Relaxed surfaces of ZrTiMo2O10 (P-1)

Miller indices refer to the conventional cell with roughly a = 5.5 Å, b = 5.5 Å, c = 12.0 Å, alpha = 96.3°, beta = 96.3°, gamma = 91.9°. A slab's termination, or an adsorbate's site, needn't be the most stable one. Unless it was free, the lattice is the bulk crystal's, which may come from another functional.

A (001) slab (4 Mo, 20 O, 2 Ti and 2 Zr atoms), relaxed in r2SCAN+rVV10:
28
Lattice="5.4231 0 0 0.269 5.4157 0 0 0 26.3432" pbc="T T F"
O 2.327 2.108 7.488
O 5.072 4.921 7.488
Mo 2.103 2.049 9.141
Mo 5.002 4.701 9.141
O 0.76 0.953 9.337
O 3.841 3.413 9.337
O 1.16 3.678 9.56
O 3.504 0.748 9.706
O 2.304 2.341 11.379
O 5.304 4.887 11.379
Zr 3.709 0.944 11.876
Ti 1.129 3.649 11.997
O 5.154 2.318 12.366
O 2.512 4.965 12.417
O 1.152 3.671 13.926
O 3.665 0.902 13.977
Ti 2.536 4.987 14.346
Zr 5.11 2.277 14.468
O 1.092 0.88 14.964
O 3.784 3.75 14.964
O 5.315 2.472 16.637
O 2.505 4.958 16.783
O 2.636 2.267 17.006
O 5.247 5.223 17.006
Mo 1.292 1.172 17.202
Mo 4.086 3.935 17.202
O 1.068 1.113 18.855
O 4.016 3.715 18.855

A (001) slab (8 Mo, 40 O, 4 Ti and 4 Zr atoms), relaxed in r2SCAN+rVV10 with the first 32 atoms held:
56
Lattice="5.4231 0 0 0.269 5.4157 0 0 0 38.3212" pbc="T T F"
O 5.153 2.322 12.363
O 2.511 4.961 12.416
O 1.153 3.675 13.927
O 3.665 0.898 13.98
Ti 2.533 4.984 14.356
Zr 5.112 2.278 14.458
O 1.092 0.889 14.957
O 3.789 3.743 14.956
O 5.286 2.444 16.641
O 2.528 4.981 16.72
O 2.607 2.296 16.994
O 5.274 5.194 16.982
Mo 1.293 1.173 17.184
Mo 4.088 3.937 17.18
O 1.099 1.063 18.843
O 3.981 3.756 18.84
O 3.824 1.074 19.481
O 1.283 3.767 19.478
Mo 3.716 0.894 21.141
Mo 1.089 3.658 21.137
O 5.198 2.535 21.327
O 2.8 5.052 21.339
O 5.546 5.266 21.601
O 2.519 2.386 21.68
O 4.016 1.088 23.365
O 1.29 3.941 23.365
Zr 2.693 2.553 23.863
Ti 5.541 5.262 23.965
O 4.14 3.932 24.341
O 1.229 1.156 24.394
O 5.562 5.285 25.906
O 2.652 2.508 25.958
O 2.325 2.113 7.492
O 5.075 4.918 7.492
Mo 2.103 2.049 9.144
Mo 5.001 4.701 9.144
O 0.759 0.953 9.338
O 3.84 3.414 9.341
O 1.159 3.678 9.571
O 3.503 0.749 9.707
O 2.303 2.338 11.381
O 5.303 4.89 11.38
Zr 3.706 0.942 11.88
Ti 1.132 3.653 11.993
Ti 1.25 1.178 26.329
Zr 4.099 3.889 26.441
O 5.502 2.492 26.94
O 2.771 5.356 26.941
O 4.302 4.082 28.614
O 1.223 1.152 28.75
O 3.965 1.417 28.98
O 1.623 3.878 28.983
Mo 2.804 0.129 29.177
Mo 0.279 2.782 29.177
O 5.479 2.718 30.829
O 2.999 5.328 30.83
